Relaxed point defects in Na2TaAuO4 (C2/c)

Each is one defect in a periodic cell, named by the atoms that it adds and removes. Nearby atoms may have rearranged, and its site needn't be the most stable one. Unless it was free, the lattice is the bulk crystal's, which may come from another functional.

One O vacancy (Au16Na32O63Ta16, charge +2), loosely relaxed in r2SCAN:
127
Lattice="-0.1867 6.6745 10.8881 -0.1867 -6.6745 10.8881 11.525 -3.3373 5.4228" pbc="T T T"
O 1.584 -0.632 2.156
Au 5.682 -0.866 4.146
O 3.647 -0.617 4.239
O 1.548 0.645 4.883
Ta 8.871 -2.42 4.96
O 1.397 -2.235 5.184
Ta 2.537 -0.929 5.899
O 7.785 -2.701 6.642
O 3.761 -2.152 6.646
Au 5.76 -2.438 6.739
Na 11.491 -2.508 6.783
O 3.616 0.689 6.931
Au 5.668 0.849 6.885
O 1.521 -0.626 7.62
Ta 8.845 -4.26 7.688
Na 8.611 -0.826 7.679
O 1.36 -4.443 7.913
O 1.346 2.232 7.918
Ta 2.55 0.954 8.547
O 9.84 -2.718 8.713
Na 2.764 -2.532 8.684
O 3.714 -4.477 9.351
O 7.731 -3.982 9.37
O 3.704 2.193 9.364
Au 5.709 -4.219 9.454
Na 11.433 -4.176 9.523
Na -0.157 5.823 9.53
O 7.563 -1.163 9.715
Au 5.578 -0.951 9.695
O 3.575 -0.595 9.699
O 1.45 -6.043 10.317
O 1.392 0.62 10.341
Na 8.536 -5.899 10.357
Ta 8.771 -2.445 10.446
Na 8.542 0.777 10.378
O 1.306 4.432 10.635
O 1.62 -2.265 10.822
O 9.949 -1.119 11.119
Ta 2.411 -0.646 11.31
Na 2.762 -4.173 11.381
O 9.833 -4.027 11.414
Na 2.683 2.6 11.386
O 7.744 -2.715 12.094
O 3.664 4.477 12.077
Na 11.346 -6.008 12.179
Na -0.17 -2.737 12.212
Na 11.391 -2.507 12.247
Na 11.379 0.655 12.184
Au 5.546 -5.839 12.303
Au 5.377 -1.96 12.306
Au 5.569 0.925 12.344
O 3.507 -6.055 12.399
O 7.542 -5.559 12.382
O 3.529 0.682 12.406
O 7.571 1.128 12.419
O 1.475 -0.627 13.049
Na 8.476 -7.484 13.086
Ta 8.719 -4.268 13.082
Na 8.53 -0.813 13.096
Ta 8.775 2.413 13.119
O 1.242 -4.443 13.336
O 1.255 2.223 13.362
O 9.893 -5.574 13.843
O 9.92 1.094 13.846
Ta 2.398 -5.757 14.067
Na 2.511 -2.532 14.117
Na 2.667 4.152 14.107
O 9.779 -2.721 14.17
Ta 2.408 0.961 14.153
O 3.596 -4.431 14.711
Na 11.255 -7.497 14.838
Au 5.587 -4.133 14.752
O 7.624 -3.967 14.769
O 3.618 2.219 14.833
O 7.659 2.704 14.794
Na 11.338 -4.233 14.947
Na 11.315 -0.635 14.922
Au 5.625 2.507 14.896
Au 5.466 -0.948 15.01
O 7.493 -7.823 15.127
O 7.473 -1.171 15.103
O 3.448 -0.656 15.106
Na 8.438 -5.877 15.798
Ta 8.704 -2.432 15.822
O 1.36 0.638 15.786
Na 8.398 0.788 15.82
O 1.219 -2.233 16.08
O 9.861 -7.792 16.559
O 9.829 -1.103 16.559
Na 2.618 -4.117 16.761
Ta 2.381 -0.942 16.833
O 9.725 -3.985 16.861
Na 2.632 2.561 16.875
O 9.704 2.691 16.883
O 7.606 -2.741 17.507
O 3.578 -2.217 17.523
Au 5.58 -2.493 17.585
Na 11.268 0.703 17.632
Na -0.284 0.841 17.674
Na 11.237 -2.466 17.767
O 3.421 0.624 17.84
Au 5.455 0.859 17.764
O 7.472 -5.574 17.857
O 7.444 1.145 17.859
Na 8.366 -0.811 18.523
O 1.315 -0.644 18.492
Ta 8.669 -4.29 18.554
O 9.846 -5.587 19.268
O 9.806 1.092 19.293
Ta 2.326 0.921 19.532
O 9.674 -2.724 19.588
Na 2.567 -2.533 19.558
O 7.572 -3.999 20.235
Au 5.534 -4.213 20.344
Na 11.212 -7.401 20.35
Na 11.245 -4.2 20.447
Na 11.236 -0.618 20.364
Au 5.404 -0.891 20.487
O 7.403 -1.167 20.563
O 3.371 -0.639 20.568
Ta 8.61 -2.427 21.273
O 9.769 -1.121 21.998
Ta 2.277 -0.929 22.248
O 9.638 -3.988 22.319
O 7.519 -2.728 22.954
Au 5.48 -2.506 23.038
O 9.581 -2.701 25.045

One Ta vacancy (Au16Na32O64Ta15, charge -5), loosely relaxed in r2SCAN:
127
Lattice="-0.1867 6.6745 10.8881 -0.1867 -6.6745 10.8881 11.525 -3.3373 5.4228" pbc="T T T"
Na 0.075 0.814 1.497
O 1.385 -0.998 1.96
Na 0.125 -0.822 3.943
Au 5.701 -0.918 4.163
O 3.729 -0.81 4.416
Ta 8.908 -2.411 4.902
O 1.373 -2.31 5.245
O 1.403 0.536 5.233
Ta 2.518 -0.871 5.849
O 7.8 -2.672 6.597
Au 5.707 -2.444 6.777
O 3.701 -2.214 6.826
Na -0.103 3.866 6.769
Au 5.638 0.821 6.851
O 3.614 0.599 7.001
Na 0.185 -2.67 7.175
Ta 8.834 -4.248 7.633
Na 8.775 -0.766 7.604
O 1.495 -0.686 7.76
O 1.293 2.206 7.88
O 1.352 -4.484 8.062
Ta 2.447 0.892 8.605
O 9.875 -2.722 8.666
Na 2.827 -2.567 8.821
O 7.753 -3.949 9.32
O 3.676 2.183 9.297
O 3.724 -4.562 9.434
Au 5.716 -4.237 9.466
Na -0.136 5.754 9.475
O 7.646 -1.103 9.617
Au 5.62 -0.804 9.595
Na -0.108 2.646 9.557
O 3.575 -0.564 9.745
O 1.426 -6.218 10.297
Ta 8.846 -2.382 10.34
O 1.418 0.729 10.338
Na 8.592 0.834 10.306
Na 8.616 -5.83 10.357
Na 0.617 -4.134 10.511
O 1.315 4.27 10.462
O 1.231 -2.014 10.565
O 9.998 -1.082 11.067
Na 2.599 2.484 11.297
O 9.772 -3.92 11.387
Ta 2.442 -0.874 11.377
O 3.695 -6.432 12.032
O 7.696 -2.643 12.017
O 3.614 -2.168 12.044
Au 5.631 -2.428 12.136
O 3.599 4.233 12.067
Au 5.616 -5.997 12.192
Na 11.399 -2.556 12.244
Na -0.175 4.009 12.204
Au 5.505 0.893 12.303
O 7.531 1.138 12.326
O 7.585 -5.539 12.377
O 3.465 0.7 12.444
Na 2.995 -4.497 12.661
O 0.883 -4.003 12.924
Na 8.498 -0.776 13.041
O 1.332 -0.543 13.046
Na 8.621 -7.449 13.084
Ta 8.712 -4.216 13.069
Ta 8.729 2.408 13.064
O 1.173 2.271 13.388
O 9.903 -5.456 13.799
O 9.872 1.072 13.774
Na 2.294 -2.482 14.032
O 9.764 -2.597 14.122
Ta 2.344 0.978 14.118
Na 2.627 4.205 14.105
O 3.677 -3.994 14.712
O 7.625 2.675 14.744
Au 5.588 -3.993 14.791
O 7.702 -3.932 14.777
O 3.554 2.236 14.841
Na 11.336 -4.097 14.918
Au 5.574 2.48 14.881
O 7.535 -7.821 15.04
Na 0.232 -4.359 14.973
Au 5.428 -0.866 14.993
O 7.482 -1.087 15.071
O 3.376 -0.601 15.107
Na -0.198 2.791 15.095
Na 8.484 -5.878 15.74
Ta 8.675 -2.361 15.78
O 1.276 0.673 15.778
Na 8.445 0.822 15.791
O 1.121 -2.204 16.057
O 9.857 -7.79 16.473
O 9.826 -1.056 16.548
Na 2.737 -4.325 16.606
Ta 2.316 -0.953 16.802
O 9.693 2.678 16.832
O 9.688 -3.905 16.863
Na 2.624 2.584 16.911
O 7.569 -2.626 17.477
O 3.482 -2.246 17.505
Au 5.503 -2.456 17.562
Na 11.252 -5.674 17.701
Na 11.267 -2.422 17.696
Au 5.411 0.872 17.729
O 7.466 -5.541 17.766
O 3.371 0.619 17.814
O 7.434 1.156 17.816
O 1.239 -0.649 18.437
Ta 8.56 -4.2 18.513
Na 8.402 -0.763 18.526
O 9.708 -5.444 19.288
O 9.786 1.108 19.263
Na 2.447 -2.62 19.496
O 9.624 -2.635 19.573
Ta 2.36 0.841 19.603
O 7.514 -3.916 20.218
Au 5.469 -4.182 20.282
Na 11.199 -4.178 20.424
Au 5.361 -0.936 20.387
O 3.329 -0.793 20.374
O 7.405 -1.082 20.554
Ta 8.586 -2.369 21.26
O 9.748 -1.096 22.025
O 9.598 -3.961 22.271
Ta 2.233 -1.036 22.312
O 7.5 -2.682 22.937
Au 5.422 -2.553 23.008
Na 11.21 -2.446 23.211
O 9.555 -2.775 24.987

One Ta vacancy (Au16Na32O64Ta15, charge -4, atomic moments summing to 0.9 μB), loosely relaxed in r2SCAN:
127
Lattice="-0.1867 6.6745 10.8881 -0.1867 -6.6745 10.8881 11.525 -3.3373 5.4228" pbc="T T T"
Na 0.074 0.806 1.481
O 1.389 -0.988 1.959
Na 0.126 -0.828 3.937
Au 5.711 -0.911 4.173
O 3.736 -0.79 4.409
Ta 8.915 -2.408 4.914
O 1.383 -2.305 5.236
O 1.402 0.544 5.226
Ta 2.523 -0.867 5.842
O 7.798 -2.676 6.598
Au 5.709 -2.444 6.769
O 3.708 -2.207 6.816
Na -0.107 3.88 6.777
Au 5.632 0.826 6.862
O 3.612 0.613 6.992
Na 0.173 -2.668 7.147
Ta 8.835 -4.249 7.635
Na 8.726 -0.768 7.608
O 1.501 -0.69 7.755
O 1.299 2.203 7.879
O 1.36 -4.482 8.056
Ta 2.451 0.888 8.603
O 9.877 -2.713 8.671
Na 2.82 -2.566 8.802
O 7.754 -3.947 9.322
O 3.681 2.171 9.303
O 3.726 -4.553 9.443
Au 5.718 -4.228 9.464
Na -0.131 5.755 9.48
O 7.634 -1.107 9.626
Au 5.614 -0.819 9.593
Na -0.104 2.655 9.556
O 3.575 -0.58 9.742
O 1.431 -6.206 10.298
Ta 8.838 -2.384 10.342
O 1.42 0.715 10.339
Na 8.592 0.826 10.319
Na 8.613 -5.839 10.354
Na 0.545 -4.141 10.38
O 1.324 4.275 10.464
O 1.232 -2.04 10.591
O 9.99 -1.083 11.071
Na 2.6 2.488 11.297
O 9.762 -3.923 11.393
Ta 2.442 -0.868 11.372
O 3.69 -6.417 12.045
O 7.688 -2.644 12.024
Au 5.638 -2.409 12.127
O 3.626 -2.152 12.065
O 3.604 4.241 12.067
Au 5.615 -6.005 12.186
Na 11.398 -2.561 12.246
Na -0.167 4.01 12.209
Au 5.505 0.901 12.3
O 7.529 1.142 12.339
O 7.578 -5.543 12.378
O 3.465 0.698 12.44
Na 3.049 -4.417 12.516
O 0.929 -4.016 12.958
Na 8.498 -0.775 13.048
O 1.335 -0.552 13.045
Na 8.618 -7.45 13.091
Ta 8.711 -4.225 13.069
Ta 8.73 2.41 13.073
O 1.177 2.266 13.389
O 9.894 -5.464 13.812
O 9.871 1.074 13.784
Na 2.292 -2.449 14.039
O 9.749 -2.617 14.127
Ta 2.354 0.979 14.114
Na 2.64 4.208 14.107
O 3.654 -3.997 14.689
Au 5.566 -4.005 14.769
O 7.656 -3.929 14.767
O 3.565 2.231 14.839
O 7.632 2.683 14.756
Na 11.34 -4.109 14.923
Au 5.583 2.481 14.885
Na 0.169 -4.364 15.002
Au 5.436 -0.842 15
O 7.544 -7.81 15.061
O 7.474 -1.096 15.082
O 3.389 -0.609 15.104
Na -0.196 2.791 15.092
Na 8.49 -5.867 15.752
Ta 8.679 -2.366 15.788
O 1.289 0.66 15.778
Na 8.448 0.819 15.795
O 1.132 -2.215 16.056
O 9.871 -7.788 16.505
O 9.824 -1.062 16.548
Na 2.676 -4.301 16.622
Ta 2.313 -0.945 16.805
O 9.699 2.684 16.839
O 9.678 -3.912 16.857
Na 2.628 2.587 16.909
O 7.56 -2.64 17.476
O 3.493 -2.251 17.482
Au 5.504 -2.466 17.556
Na 11.257 -5.703 17.698
Na 11.268 -2.43 17.701
Au 5.417 0.877 17.734
O 7.452 -5.533 17.775
O 3.379 0.616 17.816
O 7.438 1.154 17.819
O 1.247 -0.652 18.438
Ta 8.565 -4.207 18.525
Na 8.404 -0.767 18.529
O 9.718 -5.465 19.277
O 9.788 1.109 19.266
Na 2.469 -2.621 19.501
O 9.62 -2.648 19.571
Ta 2.372 0.845 19.603
O 7.516 -3.93 20.224
Au 5.472 -4.192 20.294
Na 11.196 -4.177 20.431
Au 5.364 -0.941 20.39
O 3.337 -0.785 20.377
O 7.401 -1.095 20.555
Ta 8.586 -2.375 21.266
O 9.748 -1.099 22.022
O 9.6 -3.962 22.279
Ta 2.239 -1.034 22.312
O 7.5 -2.682 22.943
Au 5.425 -2.551 23.01
Na 11.214 -2.445 23.211
O 9.559 -2.767 24.998

One Au vacancy (Au15Na32O64Ta16, charge -1), loosely relaxed in r2SCAN:
127
Lattice="-0.1867 6.6745 10.8881 -0.1867 -6.6745 10.8881 11.525 -3.3373 5.4228" pbc="T T T"
O 1.53 -0.712 2.173
Na -0.055 -0.834 4.065
Au 5.671 -0.869 4.164
O 3.638 -0.64 4.233
Ta 8.89 -2.406 4.944
O 1.539 0.62 4.883
O 1.371 -2.245 5.196
Ta 2.509 -0.907 5.908
O 7.792 -2.698 6.625
O 3.734 -2.178 6.615
Au 5.742 -2.46 6.713
Na -0.107 3.993 6.811
Au 5.635 0.859 6.863
O 3.589 0.634 6.963
O 1.477 -0.633 7.61
Ta 8.838 -4.253 7.671
Na 8.596 -0.802 7.65
O 1.334 -4.446 7.899
O 1.341 2.239 7.914
Na 2.735 -2.524 8.647
Ta 2.5 0.929 8.64
O 9.865 -2.689 8.704
O 3.697 -4.463 9.319
O 7.736 -3.936 9.336
Au 5.695 -4.147 9.385
O 3.698 2.2 9.353
Na -0.154 5.831 9.531
Au 5.596 -0.861 9.591
Na -0.162 2.674 9.551
O 7.607 -1.134 9.689
O 3.546 -0.63 9.679
O 1.433 -6.031 10.307
O 1.441 0.643 10.329
Na 8.437 -5.875 10.354
Ta 8.818 -2.408 10.4
Na 8.56 0.796 10.374
O 1.306 -2.232 10.633
O 1.297 4.456 10.631
O 9.968 -1.085 11.12
Na 2.803 -4.148 11.388
O 9.8 -3.952 11.416
Ta 2.454 -0.92 11.363
Na 2.679 2.547 11.376
O 7.713 -2.675 12.082
O 3.667 -2.174 12.081
O 3.655 4.458 12.076
Na 11.354 -5.985 12.216
Na -0.193 -5.832 12.247
Au 5.68 -2.429 12.177
Na -0.184 -2.695 12.259
Na 11.376 -2.497 12.275
Au 5.542 0.865 12.32
Na -0.184 4.054 12.273
O 3.417 -6.063 12.386
O 7.572 -5.559 12.368
O 3.492 0.647 12.402
O 7.558 1.125 12.411
O 1.391 -0.636 13.046
Na 8.409 -7.472 13.074
Ta 8.662 -4.324 13.073
Na 8.529 -0.804 13.107
Ta 8.751 2.406 13.111
O 1.263 -4.445 13.361
O 1.244 2.234 13.366
O 9.914 1.107 13.848
O 9.903 -5.546 13.872
Ta 2.468 -5.762 14.027
Na 2.668 -2.546 14.107
Ta 2.405 0.927 14.092
Na 2.648 4.136 14.11
O 9.815 -2.614 14.207
O 3.628 -4.479 14.79
Au 5.63 -4.215 14.846
O 7.664 -3.946 14.792
O 3.602 2.198 14.804
O 7.66 2.703 14.797
Na 11.352 -7.312 14.929
Au 5.615 2.473 14.895
Na 11.348 -4.172 14.951
Na -0.211 -4.038 14.987
Na -0.256 -0.853 14.97
Au 5.503 -0.863 15.045
O 7.492 -7.814 15.136
O 7.514 -1.121 15.133
O 3.453 -0.635 15.122
Na 8.454 -5.862 15.798
Ta 8.739 -2.39 15.819
O 1.341 0.631 15.766
Na 8.46 0.808 15.824
O 1.204 -2.24 16.074
O 9.867 -7.779 16.562
O 9.853 -1.072 16.616
Na 2.616 -4.156 16.806
Ta 2.365 -0.933 16.81
Na 2.608 2.544 16.837
O 9.728 -3.963 16.875
O 9.713 2.706 16.875
O 7.615 -2.716 17.525
O 3.559 -2.21 17.516
Au 5.575 -2.483 17.606
Na 11.313 -2.484 17.684
O 7.464 -5.548 17.834
O 3.399 0.625 17.835
Au 5.444 0.861 17.755
O 7.455 1.146 17.851
Ta 8.653 -4.264 18.541
Na 8.4 -0.802 18.526
O 1.293 -0.641 18.48
O 9.82 -5.572 19.275
O 9.796 1.112 19.302
Ta 2.306 0.923 19.532
O 9.674 -2.706 19.6
Na 2.55 -2.534 19.565
O 7.572 -3.993 20.239
Au 5.525 -4.214 20.33
Na 11.25 -0.646 20.393
O 7.389 -1.175 20.547
Au 5.379 -0.902 20.458
O 3.35 -0.633 20.553
Ta 8.603 -2.422 21.269
O 9.749 -1.112 22.005
O 9.628 -3.984 22.319
Ta 2.289 -0.906 22.287
O 7.51 -2.73 22.952
Au 5.468 -2.506 23.04
Na 11.218 -2.491 23.112
O 9.571 -2.695 25.034

One interstitial O atom (Au16Na32O65Ta16, charge -2), loosely relaxed in r2SCAN:
129
Lattice="-0.1867 6.6745 10.8881 -0.1867 -6.6745 10.8881 11.525 -3.3373 5.4228" pbc="T T T"
O 1.606 -0.67 1.98
Au 5.679 -0.773 4.154
O 3.658 -0.498 4.233
O 1.357 0.391 4.369
Na 0.349 2.451 4.451
Ta 8.852 -2.404 4.948
O 1.313 -2.167 5.231
Ta 2.428 -0.719 5.924
O 3.668 -2.185 6.427
O 1.875 1.137 6.5
O 7.752 -2.706 6.618
Au 5.662 -2.464 6.615
Na 11.465 -2.513 6.874
Na 0.075 -2.594 7.018
Au 5.835 0.543 7.039
Na 0.021 3.935 6.959
O 3.871 0.289 7.174
Ta 8.793 -4.264 7.657
Na 8.694 -0.834 7.69
O 1.481 -0.88 7.791
O 1.288 -4.44 7.883
O 1.138 2.373 8.398
Ta 2.374 0.929 8.49
Na 2.989 -2.424 8.57
O 9.808 -2.723 8.704
O 3.678 2.196 9.17
O 3.682 -4.453 9.31
Au 5.69 -4.198 9.429
O 7.728 -3.975 9.366
Na -0.064 -3.999 9.64
Na 11.251 -4.297 9.66
O 7.611 -1.114 9.724
Au 5.587 -0.809 9.698
O 3.554 -0.567 9.757
O 1.439 -6.022 10.26
Na 8.527 -5.891 10.362
Ta 8.794 -2.403 10.403
O 1.416 0.56 10.358
Na 8.641 0.803 10.373
O 1.24 4.472 10.581
O 1.271 -2.276 10.69
O 9.968 -1.125 11.149
Na 2.656 2.47 11.224
Na 2.719 -4.098 11.341
Ta 2.408 -0.905 11.338
O 9.793 -3.97 11.461
O 3.625 4.393 11.995
O 7.688 -2.718 12.079
O 3.649 -2.17 12.077
O 3.523 -6.079 12.245
Au 5.556 -5.852 12.232
Au 5.642 -2.465 12.166
Au 5.516 0.885 12.312
O 7.557 -5.574 12.386
Na -0.105 -2.721 12.404
O 3.473 0.664 12.415
O 7.54 1.139 12.39
Na -0.044 4.157 12.422
Na 11.273 -2.427 12.505
Na 8.536 -7.492 13.089
Ta 8.726 -4.29 13.118
Na 8.462 -0.802 13.086
O 1.363 -0.605 13.068
Ta 8.728 2.418 13.102
O 1.281 -4.404 13.259
O 1.204 2.28 13.348
Ta 2.416 -5.781 13.94
O 9.881 -5.581 13.87
O 9.877 1.121 13.861
Na 2.637 -2.525 14.096
Ta 2.363 0.96 14.06
O 9.706 -2.722 14.172
Na 2.748 4.217 14.157
O 3.577 -4.451 14.705
Au 5.584 -4.22 14.784
O 7.62 -4.005 14.796
O 3.577 2.211 14.785
O 7.63 2.711 14.791
Au 5.583 2.478 14.883
Na 11.356 -4.208 14.998
Au 5.448 -0.861 15.008
O 7.502 -7.791 15.112
O 7.457 -1.154 15.101
O 3.412 -0.61 15.104
Na -0.202 2.7 15.075
Na 11.197 -0.39 15.17
Na 8.504 -5.883 15.815
Ta 8.647 -2.426 15.837
O 1.307 0.678 15.757
Na 8.362 0.799 15.815
O 1.161 -2.189 16.076
O 9.853 -7.809 16.582
O 9.751 -1.108 16.608
Ta 2.328 -0.903 16.784
Na 2.508 2.613 16.783
Na 3.477 -4.318 16.931
O 9.697 -3.957 16.863
O 9.685 2.694 16.88
O 7.584 -2.716 17.535
O 3.556 -2.135 17.518
Na 11.303 -2.464 17.639
Au 5.571 -2.374 17.644
Au 5.399 0.9 17.721
O 7.58 -5.606 17.836
O 3.358 0.692 17.783
O 7.412 1.13 17.844
Na 8.438 -0.796 18.529
O 1.262 -0.619 18.462
Ta 8.68 -4.272 18.559
O 9.846 -5.533 19.316
O 9.755 1.09 19.273
Na 2.453 -2.575 19.499
Ta 2.29 0.958 19.48
O 9.663 -2.691 19.6
Au 5.488 -4.244 20.226
O 7.552 -3.992 20.226
Na 11.255 -4.173 20.412
Au 5.384 -0.876 20.403
O 3.343 -0.65 20.437
O 7.391 -1.141 20.535
Ta 8.577 -2.417 21.257
O 9.72 -1.113 22.001
Ta 2.299 -0.962 22.144
O 9.599 -3.966 22.317
O 7.49 -2.702 22.952
Au 5.446 -2.516 22.993
Na 11.184 -2.476 23.108
O 9.543 -2.696 25.035
Na 11.15 -4.118 25.839

One interstitial Na atom (Au16Na33O64Ta16, charge +1), loosely relaxed in r2SCAN:
129
Lattice="-0.1867 6.6745 10.8881 -0.1867 -6.6745 10.8881 11.525 -3.3373 5.4228" pbc="T T T"
O 1.6 -0.624 2.15
Au 5.696 -0.853 4.139
Na -0.041 -0.827 4.08
O 3.667 -0.589 4.215
O 1.54 0.678 4.852
Ta 8.887 -2.414 4.978
O 1.443 -2.182 5.211
Ta 2.596 -0.851 5.918
Au 5.178 -3.651 6.556
O 3.856 -2.031 6.644
O 7.917 -2.669 6.666
O 3.572 0.77 6.931
Na 6.237 -1.296 7.142
Ta 8.855 -4.259 7.641
O 1.534 -0.59 7.608
Na 8.939 -0.784 7.68
O 1.365 -4.447 7.881
O 1.32 2.278 7.923
Ta 2.49 0.982 8.644
O 9.875 -2.711 8.722
Na 2.799 -2.504 8.651
O 3.708 -4.482 9.339
O 7.742 -3.965 9.332
Au 5.711 -4.196 9.417
O 3.699 2.238 9.366
Na -0.153 -3.981 9.495
Na -0.158 -0.828 9.52
Na -0.163 5.83 9.529
O 7.594 -1.129 9.638
O 3.568 -0.57 9.701
Au 5.601 -0.763 9.761
O 1.453 -6.037 10.307
O 1.432 0.664 10.322
Na 8.537 -5.868 10.355
Ta 8.796 -2.416 10.377
Na 8.547 0.804 10.375
O 1.316 -2.209 10.599
O 1.313 4.451 10.632
O 9.943 -1.099 11.106
Na 2.709 -4.117 11.359
O 9.809 -3.962 11.426
Ta 2.456 -0.903 11.355
Na 2.688 2.559 11.39
O 7.695 -2.706 12.06
O 3.653 -2.18 12.061
O 3.668 4.483 12.087
Na 11.401 -5.959 12.199
Na -0.168 -5.846 12.193
Na -0.155 -2.641 12.247
Au 5.654 -2.491 12.167
Na 11.4 -2.483 12.239
Na 11.403 0.68 12.237
Na -0.211 0.855 12.234
Au 5.546 -5.789 12.29
Au 5.539 0.898 12.33
O 3.509 -6.017 12.376
O 7.552 -5.536 12.393
O 3.499 0.656 12.402
O 7.543 1.156 12.412
O 1.388 -0.626 13.034
Na 8.498 -7.474 13.102
Ta 8.744 -4.259 13.107
Na 8.488 -0.797 13.083
Ta 8.763 2.424 13.121
O 1.25 -4.42 13.324
O 1.233 2.24 13.362
O 9.912 -5.559 13.834
O 9.898 1.097 13.845
Ta 2.414 -5.721 14.059
O 9.757 -2.692 14.145
Na 2.662 -2.518 14.083
Ta 2.397 0.932 14.076
Na 2.662 4.164 14.118
O 3.607 -4.443 14.771
O 7.656 -3.974 14.793
O 3.595 2.212 14.775
Au 5.61 2.468 14.809
O 7.645 2.715 14.801
Au 5.615 -4.191 14.858
Na -0.187 -4.017 15.018
Au 5.484 -0.872 15.01
Na -0.257 -0.834 14.971
Na 11.345 -0.632 14.956
O 7.502 -7.811 15.148
O 7.489 -1.143 15.116
O 3.447 -0.627 15.113
Na 8.479 -5.87 15.813
Ta 8.699 -2.405 15.824
O 1.351 0.638 15.775
Na 8.455 0.796 15.804
O 1.191 -2.244 16.066
O 9.898 -7.779 16.541
O 9.851 -1.099 16.561
Na 2.526 -4.1 16.787
Ta 2.351 -0.934 16.796
Na 2.368 2.533 16.782
O 9.704 -3.962 16.87
O 9.749 2.638 16.85
O 7.607 -2.692 17.524
O 3.555 -2.216 17.492
Au 5.57 -2.431 17.605
Au 5.396 -5.435 17.651
Na 11.312 0.71 17.652
O 7.46 -5.56 17.846
Au 5.532 0.528 17.832
O 3.445 0.544 17.869
O 7.499 1.068 17.867
O 1.292 -0.64 18.479
Ta 8.649 -4.255 18.553
Na 8.5 -0.821 18.552
O 9.829 -5.55 19.268
O 9.841 1.129 19.302
Na 2.556 -2.519 19.538
Ta 2.318 0.914 19.526
O 9.673 -2.691 19.594
O 7.565 -3.972 20.24
Au 5.522 -4.19 20.35
Na 11.212 -0.63 20.343
Au 5.411 -0.89 20.499
O 7.417 -1.142 20.565
O 3.375 -0.638 20.565
Ta 8.615 -2.41 21.282
O 9.775 -1.101 22.005
O 9.623 -3.977 22.316
Ta 2.289 -0.927 22.251
O 7.521 -2.696 22.962
Au 5.486 -2.467 23.057
Na 11.207 -2.494 23.132
O 9.578 -2.718 25.033

One interstitial Ta atom (Au16Na32O64Ta17, charge +5), loosely relaxed in r2SCAN:
129
Lattice="-0.1867 6.6745 10.8881 -0.1867 -6.6745 10.8881 11.525 -3.3373 5.4228" pbc="T T T"
O 1.594 -0.638 2.163
Au 5.36 -1.789 3.711
Na -0.02 -0.848 4.064
O 3.653 -0.617 4.276
Ta 8.812 -2.386 4.919
O 1.561 0.65 4.914
O 1.389 -2.237 5.228
Ta 2.548 -0.921 5.934
O 7.789 -2.554 6.601
O 3.775 -2.184 6.625
Au 5.763 -2.34 6.659
Na -0.07 0.83 6.831
Na 0.021 4.008 6.942
Na -0.032 -2.675 6.953
O 3.674 0.615 7.026
Au 5.727 0.769 7.01
O 1.509 -0.636 7.631
Ta 8.857 -4.183 7.671
Na 8.646 -0.806 7.769
O 1.396 -4.443 7.927
O 1.365 2.223 7.943
Na 2.845 -2.538 8.673
Ta 2.533 0.926 8.665
O 9.875 -2.652 8.754
O 3.769 -4.484 9.361
Au 5.754 -4.209 9.438
O 7.795 -3.974 9.357
O 3.708 2.215 9.393
Na -0.054 -0.821 9.476
Au 5.689 2.442 9.479
Na -0.052 2.672 9.642
Na 0.115 -4.063 9.706
Au 5.613 -0.883 9.658
O 3.591 -0.632 9.707
O 7.619 -1.154 9.766
O 1.482 -6.017 10.337
Na 8.563 -5.913 10.32
Ta 8.82 -2.421 10.411
O 1.472 0.628 10.352
Na 8.616 0.753 10.474
O 1.271 4.455 10.647
O 1.326 -2.237 10.655
O 9.96 -1.161 11.201
Na 2.797 -4.154 11.404
Ta 2.489 -0.931 11.372
Na 2.716 2.504 11.412
O 9.838 -4.077 11.529
O 3.655 4.44 12.028
Au 5.662 -2.488 12.142
O 3.682 -2.214 12.085
O 7.702 -2.761 12.155
Au 5.547 -5.869 12.253
Na -0.149 -5.747 12.271
Na -0.169 0.758 12.264
Au 5.552 0.872 12.346
O 3.538 -6.081 12.41
O 7.549 -5.571 12.369
Na -0.023 -2.614 12.439
O 3.526 0.611 12.429
Na -0.075 3.912 12.357
O 7.555 1.183 12.476
Na 8.491 -7.504 13.037
Ta 8.67 -4.245 13.057
Na 8.534 -0.773 13.103
O 1.42 -0.678 13.078
Ta 8.781 2.449 13.098
O 1.291 -4.435 13.392
O 1.247 2.206 13.378
O 9.909 1.182 13.897
Ta 2.435 -5.776 14.098
O 9.81 -5.662 14.143
Na 2.552 -2.543 14.114
Ta 2.41 0.894 14.1
Na 2.519 4.101 14.095
O 9.669 -2.787 14.163
O 3.695 -4.579 14.799
Au 5.196 -3.125 14.813
O 3.616 2.173 14.808
O 7.647 2.837 14.861
O 7.738 -4.346 14.962
Na -0.231 -0.894 15.046
Au 5.63 2.318 14.956
Na 5.643 -5.837 15.127
Na -0.12 -4.099 15.133
Au 5.572 -0.601 15.132
Na -0.118 2.655 15.101
O 7.675 -7.356 15.215
O 7.566 -1.092 15.152
O 3.514 -0.586 15.167
Ta 8.765 -5.861 15.847
Ta 8.656 -2.444 15.825
O 1.359 0.608 15.788
Na 8.538 0.845 15.799
O 1.257 -2.252 16.109
O 9.831 -7.402 16.535
O 9.876 -1.282 16.597
O 9.731 -4.297 16.806
Na 2.681 -4.157 16.848
Ta 2.404 -0.933 16.837
Na 2.661 2.544 16.848
O 9.728 2.996 16.845
O 7.612 -5.66 17.526
O 7.653 -2.834 17.521
O 3.622 -2.202 17.542
Au 5.598 -2.567 17.616
Na -0.231 0.861 17.679
Au 5.486 0.943 17.743
O 7.493 1.258 17.772
O 3.469 0.636 17.855
Na 8.353 -0.765 18.467
O 1.35 -0.634 18.503
Ta 8.652 -4.278 18.686
O 9.832 1.181 19.193
O 9.767 -5.618 19.342
O 9.668 -2.8 19.546
Ta 2.38 0.927 19.531
Na 2.592 -2.54 19.57
O 7.544 -4.1 20.246
Au 5.41 -0.902 20.43
Na -0.323 -0.777 20.437
O 7.418 -1.204 20.495
O 3.389 -0.639 20.573
Ta 8.615 -2.412 21.276
O 9.755 -1.12 21.984
Ta 2.267 -0.926 22.243
O 9.63 -3.968 22.33
O 7.502 -2.699 22.913
Au 5.46 -2.511 22.931
O 9.518 -2.595 25.059
